Relaxed crystal structures

Ca8O7(O2) (Immm), relaxed in r2SCAN+rVV10:
{"group": "Immm", "cell": {"a": 6.98, "b": 7.006, "c": 9.461}, "sites": [["Ca", "8n", 0.2654, 0.2689, 0], ["Ca", "4i", 0, 0, 0.2378], ["Ca", "4j", 0.5, 0, 0.2462], ["O", "4e", 0.1039, 0, 0], ["O", "2b", 0, 0.5, 0.5], ["O", "2c", 0.5, 0.5, 0], ["O", "2d", 0.5, 0, 0.5], ["O", "8k", 0.25, 0.25, 0.25]]}

Ca2O(O2) (P2/c), relaxed in r2SCAN+rVV10:
{"group": "P2/c", "cell": {"a": 5.731, "b": 3.432, "c": 6.802, "beta": 90.16}, "sites": [["Ca", "2e", 0, 0.4169, 0.25], ["Ca", "2d", 0.5, 0, 0], ["O", "2f", 0.5, 0.497, 0.25], ["O", "4g", 0.1068, 0.9065, 0.0389]]}

CaO2 (I4/mcm), relaxed in r2SCAN+rVV10:
{"group": "I4/mcm", "cell": {"a": 4.727, "c": 6.062}, "sites": [["Ca", "4a", 0, 0, 0.25], ["O", "8h", 0.1115, 0.6115, 0]]}

Ca2O(O2) (P2/c), relaxed in r2SCAN+rVV10:
{"group": "P2/c", "cell": {"a": 16.332, "b": 3.456, "c": 6.861, "beta": 88.71}, "sites": [["Ca", "2e", 0, 0.4148, 0.25], ["Ca", "4g", 0.1862, 0.916, 0.5158], ["Ca", "4g", 0.3569, 0.5026, 0.2569], ["Ca", "2d", 0.5, 0, 0], ["O", "4g", 0.0393, 0.9135, 0.0324], ["O", "4g", 0.219, 0.4086, 0.3018], ["O", "4g", 0.1432, 0.5918, 0.2312], ["O", "4g", 0.3537, 0.9972, 0.5087], ["O", "2f", 0.5, 0.5004, 0.25]]}

CaO3 (P-421m), relaxed in r2SCAN+rVV10:
{"group": "P-42_1m", "cell": {"a": 5.137, "c": 3.208}, "sites": [["Ca", "2a", 0, 0, 0], ["O", "2c", 0, 0.5, 0.2149], ["O", "4e", 0.1693, 0.6693, 0.4553]]}

Ca4BiO6 (R3), relaxed in r2SCAN+rVV10:
{"group": "R3", "cell": {"a": 9.78, "c": 11.615}, "sites": [["Bi", "3a", 0, 0, 0], ["Bi", "3a", 0, 0, 0.496], ["Ca", "3a", 0, 0, 0.2533], ["Ca", "3a", 0, 0, 0.7455], ["Ca", "9b", 0.3554, 0.0028, 0.2426], ["Ca", "9b", 0.6632, -0.0017, 0.748], ["O", "9b", 0.1895, 0.0386, 0.1056], ["O", "9b", 0.8072, 0.9495, 0.8916], ["O", "9b", 0.0655, 0.2258, 0.3711], ["O", "9b", 1.037, 0.843, 0.6148]]}

CaO2 (Pnnm), relaxed in r2SCAN+rVV10:
{"group": "Pnnm", "cell": {"a": 3.442, "b": 6.162, "c": 3.407}, "sites": [["Ca", "2a", 0, 0, 0], ["O", "4g", 0.0804, 0.3881, 0]]}
